Relaxed structures: phosphorene on MoS2

In the stack, the two sheets are strained by up to about 3% to share a cell.

The stack (Mo10P24S20), relaxed in r2SCAN+rVV10:
54
Lattice="5.5671 0 0 0.0944 15.9381 0 0 0 22.5801" pbc="T T F"
S 3.712 0 7.008
S 0.939 1.593 7.009
S 3.731 3.187 7.009
S 0.957 4.781 7.009
S 3.75 6.375 7.009
S 0.976 7.969 7.008
S 3.77 9.562 7.009
S 0.994 11.157 7.009
S 3.788 12.75 7.009
S 1.014 14.345 7.009
Mo 5.566 0.003 8.554
Mo 2.791 1.594 8.558
Mo 5.584 3.188 8.555
Mo 2.81 4.784 8.557
Mo 5.603 6.376 8.557
Mo 2.83 7.971 8.554
Mo 5.623 9.565 8.557
Mo 2.847 11.157 8.556
Mo 5.641 12.751 8.557
Mo 2.868 14.346 8.556
S 0.937 1.593 10.107
S 3.732 3.188 10.101
S 0.955 4.777 10.103
S 3.749 6.379 10.105
S 0.981 7.968 10.098
S 3.768 9.562 10.104
S 0.995 11.157 10.107
S 3.785 12.747 10.102
S 1.012 14.348 10.099
S 3.812 15.936 10.103
P 2.767 0.411 13.494
P 2.504 2.588 13.488
P 4.646 3.063 13.492
P 4.378 5.24 13.49
P 0.948 5.726 13.495
P 0.674 7.902 13.499
P 2.816 8.377 13.487
P 2.552 10.556 13.487
P 4.69 11.036 13.488
P 4.425 13.216 13.495
P 0.997 13.686 13.496
P 0.725 15.867 13.487
P 5.551 0.409 15.583
P 5.289 2.584 15.585
P 1.857 3.068 15.584
P 1.594 5.242 15.587
P 3.728 5.723 15.585
P 3.465 7.898 15.584
P 5.599 8.38 15.59
P 5.337 10.555 15.584
P 1.903 11.036 15.583
P 1.641 13.21 15.589
P 3.776 13.692 15.589
P 3.512 15.866 15.587
